Relaxed structures from a DFT study of atomic O adsorbed on Co(0001), with a full layer of H in fcc hollows

They can include metastable forms and reference structures, such as a clean host or a free molecule. Learned potentials proposed many of the starting structures, and made any amorphous part.

A slab (Co64H16, net moment 115.1 μB), relaxed in r2SCAN+rVV10 with the first 32 atoms held:
80
Lattice="9.8533 0 0 -4.9267 8.5332 0 0 0 24" pbc="T T F"
Co 0 1.422 5
Co 2.463 1.422 5
Co 4.927 1.422 5
Co 7.39 1.422 5
Co -1.232 3.555 5
Co 1.232 3.555 5
Co 3.695 3.555 5
Co 6.158 3.555 5
Co -2.463 5.689 5
Co 0 5.689 5
Co 2.463 5.689 5
Co 4.927 5.689 5
Co -3.695 7.822 5
Co -1.232 7.822 5
Co 1.232 7.822 5
Co 3.695 7.822 5
Co 1.232 0.711 7.001
Co 3.695 0.711 7.001
Co 6.158 0.711 7.001
Co 8.622 0.711 7.001
Co 0 2.844 7.001
Co 2.463 2.844 7.001
Co 4.927 2.844 7.001
Co 7.39 2.844 7.001
Co -1.232 4.978 7.001
Co 1.232 4.978 7.001
Co 3.695 4.978 7.001
Co 6.158 4.978 7.001
Co -2.463 7.111 7.001
Co 0 7.111 7.001
Co 2.463 7.111 7.001
Co 4.927 7.111 7.001
Co -0.028 1.43 9.042
Co 2.45 1.426 9.039
Co -1.291 3.557 9.019
Co 1.244 3.556 9.011
Co 3.689 3.57 9.047
Co -0.019 5.748 9.013
Co -3.717 7.825 9.046
Co 1.215 7.845 9.049
Co 4.905 1.436 9.065
Co 7.369 1.43 9.057
Co 6.131 3.567 9.061
Co -2.488 5.705 9.066
Co 2.445 5.706 9.06
Co 4.905 5.702 9.057
Co -1.258 7.846 9.06
Co 3.675 7.836 9.058
H -0.013 4.315 9.973
Co 1.212 0.734 10.976
Co 6.131 0.723 11.045
Co 8.614 0.722 11.05
Co 0.003 2.821 11.012
Co 2.436 2.841 10.981
Co 7.361 2.851 11.045
Co 3.666 4.984 11.035
Co 6.139 4.985 11.042
Co -2.479 7.122 11.042
Co -0.023 7.133 11.039
Co 2.439 7.12 11.029
Co 4.902 7.123 11.036
Co 3.669 0.73 11.065
Co 4.909 2.847 11.051
Co -1.27 5 11.085
Co 1.225 4.975 11.087
H 3.666 6.416 11.948
H -0.013 0.034 11.957
H 2.438 0.04 11.96
H 4.905 0.014 11.986
H 7.379 0.01 11.955
H -1.216 2.127 11.963
H 3.654 2.131 11.975
H 6.138 2.13 11.984
H 0.013 4.255 12.014
H 2.409 4.253 11.981
H 4.908 4.276 11.959
H 7.372 4.277 11.992
H -1.246 6.416 11.988
H 1.216 6.395 11.968
H 6.135 6.409 11.954

A slab (Co64H16O, net moment 97 μB), relaxed in rev-vdW-DF2 with the first 32 atoms held:
81
Lattice="9.8918 0 0 -4.9459 8.5665 0 0 0 24.0936" pbc="T T F"
Co 0 1.428 5.02
Co 2.473 1.428 5.02
Co 4.946 1.428 5.02
Co 7.419 1.428 5.02
Co -1.237 3.569 5.02
Co 1.237 3.569 5.02
Co 3.709 3.569 5.02
Co 6.182 3.569 5.02
Co -2.473 5.711 5.02
Co 0 5.711 5.02
Co 2.473 5.711 5.02
Co 4.946 5.711 5.02
Co -3.709 7.853 5.02
Co -1.237 7.853 5.02
Co 1.237 7.853 5.02
Co 3.709 7.853 5.02
Co 1.237 0.714 7.028
Co 3.709 0.714 7.028
Co 6.182 0.714 7.028
Co 8.656 0.714 7.028
Co 0 2.855 7.028
Co 2.473 2.855 7.028
Co 4.946 2.855 7.028
Co 7.419 2.855 7.028
Co -1.237 4.997 7.028
Co 1.237 4.997 7.028
Co 3.709 4.997 7.028
Co 6.182 4.997 7.028
Co -2.473 7.139 7.028
Co 0 7.139 7.028
Co 2.473 7.139 7.028
Co 4.946 7.139 7.028
Co 4.939 1.436 9.045
Co 7.408 1.432 9.047
Co -1.274 3.554 9.015
Co 1.263 3.554 9.028
Co 3.703 3.571 9.044
Co 6.172 3.573 9.045
Co -2.483 5.717 9.046
Co -0.008 5.743 9.024
Co 2.471 5.718 9.049
Co 4.94 5.715 9.044
Co -3.715 7.862 9.042
Co -1.246 7.857 9.047
Co 1.229 7.86 9.049
Co 3.705 7.855 9.044
Co -0.003 1.426 9.055
Co 2.467 1.432 9.063
H -0.027 4.238 10.004
Co 3.728 0.705 11.015
Co 6.172 0.721 11.035
Co 8.618 0.706 11.012
Co 4.935 2.863 11.019
Co 7.396 2.858 11.027
Co 3.699 5.003 11.021
Co 6.171 5.004 11.023
Co -2.484 7.146 11.019
Co 4.937 7.146 11.017
Co -0.009 7.157 11.039
Co 2.465 7.151 11.029
Co 1.23 0.735 11.107
Co 2.457 2.849 11.118
Co -1.261 5.016 11.06
Co 1.242 5.049 11.057
Co 0.006 2.853 11.151
H 4.933 4.293 11.943
H 3.708 6.43 11.941
H 6.169 6.434 11.94
H -2.462 8.547 11.948
H 4.911 8.551 11.945
H 4.938 0.014 11.97
H 7.402 0.008 11.962
H 3.734 2.142 11.956
H 8.611 2.142 11.958
H 6.162 2.154 11.952
H -0.032 4.335 12.025
H 2.471 4.328 11.968
H 7.405 4.296 11.956
H -1.265 6.432 11.959
H 1.234 6.446 11.979
O 1.232 2.142 12.289

A slab (Co64H16O, net moment 99.1 μB), relaxed in vdW-DF2 with the first 32 atoms held:
81
Lattice="10.2031 0 0 -5.1016 8.8362 0 0 0 24.852" pbc="T T F"
Co 0 1.472 5.178
Co 2.55 1.472 5.178
Co 5.102 1.472 5.178
Co 7.652 1.472 5.178
Co -1.276 3.681 5.178
Co 1.276 3.681 5.178
Co 3.826 3.681 5.178
Co 6.377 3.681 5.178
Co -2.55 5.891 5.178
Co 0 5.891 5.178
Co 2.55 5.891 5.178
Co 5.102 5.891 5.178
Co -3.826 8.1 5.178
Co -1.276 8.1 5.178
Co 1.276 8.1 5.178
Co 3.826 8.1 5.178
Co 1.276 0.736 7.25
Co 3.826 0.736 7.25
Co 6.377 0.736 7.25
Co 8.928 0.736 7.25
Co 0 2.945 7.25
Co 2.55 2.945 7.25
Co 5.102 2.945 7.25
Co 7.652 2.945 7.25
Co -1.276 5.155 7.25
Co 1.276 5.155 7.25
Co 3.826 5.155 7.25
Co 6.377 5.155 7.25
Co -2.55 7.363 7.25
Co 0 7.363 7.25
Co 2.55 7.363 7.25
Co 5.102 7.363 7.25
Co 0.004 1.464 9.338
Co 5.101 1.477 9.332
Co 7.645 1.473 9.334
Co -1.314 3.657 9.294
Co 1.314 3.661 9.311
Co 3.823 3.679 9.33
Co 6.371 3.682 9.328
Co -2.556 5.894 9.329
Co -0.002 5.923 9.31
Co 2.557 5.896 9.336
Co 5.103 5.891 9.326
Co -3.825 8.107 9.327
Co -1.278 8.1 9.333
Co 1.273 8.104 9.336
Co 3.827 8.098 9.33
Co 2.55 1.474 9.35
H -0.039 4.323 10.275
Co 3.857 0.723 11.367
Co 6.375 0.74 11.391
Co 8.895 0.726 11.36
Co 7.635 2.945 11.382
Co 5.099 2.95 11.373
Co -1.285 5.169 11.413
Co 1.288 5.208 11.414
Co 3.826 5.157 11.372
Co 6.374 5.159 11.372
Co -2.555 7.367 11.37
Co 0 7.378 11.397
Co 2.55 7.375 11.384
Co 5.102 7.368 11.366
Co 1.274 0.742 11.468
Co 2.555 2.944 11.484
Co 0.012 2.957 11.513
H 5.105 0.011 12.297
H 7.641 0.006 12.29
H 3.862 2.208 12.282
H 6.362 2.215 12.278
H 8.898 2.215 12.274
H -2.556 4.431 12.274
H 5.097 4.426 12.263
H 2.562 4.466 12.293
H -1.297 6.628 12.28
H 1.283 6.649 12.309
H 3.833 6.63 12.258
H 6.37 6.634 12.259
H -2.532 8.811 12.271
H 5.071 8.813 12.266
H -0.027 4.464 12.364
O 1.275 2.206 12.64

A slab (Co64H16O, net moment 102.6 μB), relaxed in RPBE with the first 32 atoms held:
81
Lattice="10.0524 0 0 -5.0262 8.7056 0 0 0 24.4848" pbc="T T F"
Co 0 1.451 5.101
Co 2.513 1.451 5.101
Co 5.027 1.451 5.101
Co 7.539 1.451 5.101
Co -1.257 3.627 5.101
Co 1.257 3.627 5.101
Co 3.77 3.627 5.101
Co 6.282 3.627 5.101
Co -2.513 5.804 5.101
Co 0 5.804 5.101
Co 2.513 5.804 5.101
Co 5.026 5.804 5.101
Co -3.77 7.98 5.101
Co -1.257 7.98 5.101
Co 1.257 7.98 5.101
Co 3.77 7.98 5.101
Co 1.257 0.725 7.142
Co 3.77 0.725 7.142
Co 6.282 0.725 7.142
Co 8.796 0.725 7.142
Co 0 2.901 7.142
Co 2.513 2.901 7.142
Co 5.027 2.901 7.142
Co 7.539 2.901 7.142
Co -1.257 5.079 7.142
Co 1.257 5.079 7.142
Co 3.77 5.079 7.142
Co 6.282 5.079 7.142
Co -2.513 7.255 7.142
Co 0 7.255 7.142
Co 2.513 7.255 7.142
Co 5.027 7.255 7.142
Co -0.001 1.446 9.207
Co 2.51 1.453 9.214
Co 5.024 1.456 9.197
Co 7.529 1.453 9.199
Co -1.289 3.608 9.169
Co 1.286 3.611 9.181
Co 3.765 3.627 9.197
Co 6.274 3.629 9.195
Co -2.522 5.807 9.196
Co -0.006 5.833 9.177
Co 2.516 5.81 9.201
Co 5.024 5.805 9.195
Co -3.774 7.989 9.195
Co -1.262 7.981 9.198
Co 1.252 7.985 9.202
Co 3.768 7.979 9.197
H -0.025 4.297 10.172
Co 3.794 0.714 11.196
Co 6.277 0.731 11.225
Co 8.761 0.715 11.194
Co 5.019 2.906 11.207
Co 7.52 2.903 11.214
Co -1.275 5.093 11.245
Co 1.263 5.127 11.238
Co 3.764 5.083 11.207
Co 6.275 5.083 11.209
Co -2.521 7.259 11.204
Co -0.005 7.268 11.229
Co 2.508 7.265 11.22
Co 5.02 7.26 11.202
Co 1.249 0.743 11.293
Co 0.016 2.901 11.337
Co 2.501 2.897 11.306
H 5.026 0.01 12.139
H 7.526 0.005 12.135
H 3.797 2.173 12.123
H 6.265 2.183 12.125
H 8.765 2.177 12.12
H 2.516 4.401 12.135
H 5.016 4.358 12.112
H 7.529 4.366 12.124
H -1.28 6.532 12.129
H 3.772 6.531 12.11
H 6.272 6.537 12.107
H -2.499 8.685 12.113
H 4.992 8.685 12.114
H -0.026 4.397 12.196
H 1.26 6.546 12.151
O 1.253 2.174 12.489

A slab (Co64H16O, net moment 99 μB), relaxed in rev-vdW-DF2 with the first 32 atoms held:
81
Lattice="9.8918 0 0 -4.9459 8.5665 0 0 0 24.0936" pbc="T T F"
Co 0 1.428 5.02
Co 2.473 1.428 5.02
Co 4.946 1.428 5.02
Co 7.419 1.428 5.02
Co -1.237 3.569 5.02
Co 1.237 3.569 5.02
Co 3.709 3.569 5.02
Co 6.182 3.569 5.02
Co -2.473 5.711 5.02
Co 0 5.711 5.02
Co 2.473 5.711 5.02
Co 4.946 5.711 5.02
Co -3.709 7.853 5.02
Co -1.237 7.853 5.02
Co 1.237 7.853 5.02
Co 3.709 7.853 5.02
Co 1.237 0.714 7.028
Co 3.709 0.714 7.028
Co 6.182 0.714 7.028
Co 8.656 0.714 7.028
Co 0 2.855 7.028
Co 2.473 2.855 7.028
Co 4.946 2.855 7.028
Co 7.419 2.855 7.028
Co -1.237 4.997 7.028
Co 1.237 4.997 7.028
Co 3.709 4.997 7.028
Co 6.182 4.997 7.028
Co -2.473 7.139 7.028
Co 0 7.139 7.028
Co 2.473 7.139 7.028
Co 4.946 7.139 7.028
Co -0.007 1.424 9.049
Co 2.471 1.43 9.04
Co 4.952 1.424 9.049
Co -1.234 3.568 9.043
Co 1.238 3.568 9.04
Co 3.706 3.569 9.039
Co 6.178 3.569 9.042
Co -2.475 5.711 9.045
Co 0.002 5.709 9.043
Co 2.472 5.718 9.049
Co 4.941 5.709 9.042
Co -3.711 7.857 9.042
Co -1.239 7.855 9.042
Co 7.418 1.424 9.062
Co 1.238 7.854 9.062
Co 3.704 7.855 9.063
Co 1.243 0.716 11.018
Co 3.698 0.716 11.017
Co 0.004 2.863 11.02
Co 2.471 2.856 11.021
Co 4.938 2.863 11.016
Co 7.417 2.889 11.005
Co -1.241 4.999 11.028
Co 1.231 4.99 11.02
Co 3.71 4.989 11.018
Co 6.18 4.998 11.03
Co -2.475 7.139 11.03
Co -0.031 7.122 11.005
Co 4.972 7.123 11.004
Co 6.182 0.714 11.083
Co 8.653 0.718 11.083
Co 2.468 7.138 11.083
H 2.468 0.008 11.948
H 1.229 2.143 11.944
H 3.708 2.142 11.941
H -1.234 2.209 11.939
H 6.171 2.204 11.934
H 0.001 4.282 11.948
H 2.467 4.289 11.944
H 4.936 4.283 11.948
H 1.179 6.388 11.939
H 3.755 6.391 11.935
H -4.894 8.543 11.935
H -0.061 8.544 11.934
H 7.413 4.291 11.959
H -3.71 6.425 11.957
H -1.247 6.425 11.959
O 7.414 0.002 12.469
H 7.4 0.009 13.44

A slab (Co64H16O, net moment 101.1 μB), relaxed in vdW-DF2 with the first 32 atoms held:
81
Lattice="10.2031 0 0 -5.1016 8.8362 0 0 0 24.852" pbc="T T F"
Co 0 1.472 5.178
Co 2.55 1.472 5.178
Co 5.102 1.472 5.178
Co 7.652 1.472 5.178
Co -1.276 3.681 5.178
Co 1.276 3.681 5.178
Co 3.826 3.681 5.178
Co 6.377 3.681 5.178
Co -2.55 5.891 5.178
Co 0 5.891 5.178
Co 2.55 5.891 5.178
Co 5.102 5.891 5.178
Co -3.826 8.1 5.178
Co -1.276 8.1 5.178
Co 1.276 8.1 5.178
Co 3.826 8.1 5.178
Co 1.276 0.736 7.25
Co 3.826 0.736 7.25
Co 6.377 0.736 7.25
Co 8.928 0.736 7.25
Co 0 2.945 7.25
Co 2.55 2.945 7.25
Co 5.102 2.945 7.25
Co 7.652 2.945 7.25
Co -1.276 5.155 7.25
Co 1.276 5.155 7.25
Co 3.826 5.155 7.25
Co 6.377 5.155 7.25
Co -2.55 7.363 7.25
Co 0 7.363 7.25
Co 2.55 7.363 7.25
Co 5.102 7.363 7.25
Co -0.01 1.47 9.328
Co 2.546 1.476 9.323
Co 5.106 1.469 9.328
Co -1.274 3.682 9.328
Co 1.275 3.681 9.323
Co 3.82 3.683 9.323
Co 6.37 3.682 9.328
Co -2.555 5.892 9.33
Co 0 5.889 9.328
Co 2.547 5.9 9.328
Co 5.095 5.89 9.328
Co -3.83 8.105 9.327
Co -1.28 8.104 9.328
Co 7.65 1.467 9.355
Co 1.278 8.104 9.355
Co 3.816 8.105 9.356
Co 1.281 0.74 11.367
Co 3.812 0.74 11.366
Co 6.368 0.741 11.441
Co 8.931 0.746 11.445
Co 2.546 2.948 11.37
Co 0.001 2.954 11.368
Co 5.09 2.954 11.365
Co 7.649 2.983 11.353
Co 1.268 5.148 11.368
Co 3.825 5.147 11.367
Co -1.283 5.158 11.381
Co 6.374 5.156 11.382
Co -0.035 7.347 11.353
Co 5.129 7.347 11.352
Co -2.554 7.364 11.382
Co 2.543 7.356 11.445
H 2.542 0.006 12.267
H 1.267 2.214 12.262
H 3.817 2.214 12.259
H -1.275 2.277 12.262
H 6.361 2.275 12.254
H -2.558 4.432 12.282
H -0.003 4.419 12.268
H 2.542 4.422 12.263
H 5.091 4.421 12.267
H -3.824 6.625 12.279
H -1.292 6.625 12.282
H 1.216 6.592 12.262
H 3.868 6.593 12.257
H -5.052 8.816 12.258
H -0.065 8.816 12.254
O 7.647 0.002 12.864
H 7.649 0 13.833

A slab (Co64H16O, net moment 104.4 μB), relaxed in RPBE with the first 32 atoms held:
81
Lattice="10.0524 0 0 -5.0262 8.7056 0 0 0 24.4848" pbc="T T F"
Co 0 1.451 5.101
Co 2.513 1.451 5.101
Co 5.027 1.451 5.101
Co 7.539 1.451 5.101
Co -1.257 3.627 5.101
Co 1.257 3.627 5.101
Co 3.77 3.627 5.101
Co 6.282 3.627 5.101
Co -2.513 5.804 5.101
Co 0 5.804 5.101
Co 2.513 5.804 5.101
Co 5.026 5.804 5.101
Co -3.77 7.98 5.101
Co -1.257 7.98 5.101
Co 1.257 7.98 5.101
Co 3.77 7.98 5.101
Co 1.257 0.725 7.142
Co 3.77 0.725 7.142
Co 6.282 0.725 7.142
Co 8.796 0.725 7.142
Co 0 2.901 7.142
Co 2.513 2.901 7.142
Co 5.027 2.901 7.142
Co 7.539 2.901 7.142
Co -1.257 5.079 7.142
Co 1.257 5.079 7.142
Co 3.77 5.079 7.142
Co 6.282 5.079 7.142
Co -2.513 7.255 7.142
Co 0 7.255 7.142
Co 2.513 7.255 7.142
Co 5.027 7.255 7.142
Co -0.013 1.45 9.199
Co 5.027 1.45 9.198
Co 7.534 1.448 9.222
Co 2.506 1.456 9.193
Co -1.258 3.629 9.195
Co 1.254 3.628 9.192
Co 3.761 3.63 9.193
Co 6.273 3.629 9.194
Co -2.519 5.806 9.198
Co -0.003 5.803 9.195
Co 2.507 5.814 9.199
Co 5.018 5.804 9.194
Co -3.774 7.986 9.194
Co -1.263 7.987 9.194
Co 1.256 7.985 9.222
Co 3.759 7.986 9.221
Co 1.258 0.73 11.203
Co 3.753 0.731 11.203
Co -0.002 2.913 11.204
Co 2.505 2.906 11.21
Co 5.012 2.913 11.202
Co 7.533 2.941 11.187
Co -1.266 5.083 11.216
Co 1.246 5.074 11.204
Co 3.766 5.074 11.203
Co 6.277 5.081 11.217
Co -0.037 7.239 11.187
Co 5.051 7.24 11.185
Co -2.519 7.257 11.217
Co 6.277 0.729 11.275
Co 8.788 0.732 11.279
Co 2.503 7.257 11.279
H 2.503 0.008 12.117
H -1.263 2.247 12.109
H 1.244 2.181 12.114
H 3.758 2.182 12.111
H 6.271 2.247 12.102
H -2.521 4.366 12.129
H -0.004 4.355 12.119
H 2.502 4.36 12.114
H 5.013 4.356 12.117
H -1.273 6.528 12.128
H 1.193 6.499 12.109
H 3.814 6.499 12.104
H 6.281 6.529 12.125
H -4.979 8.681 12.104
H -0.067 8.68 12.102
O 7.533 0.003 12.7
H 7.533 0.002 13.668
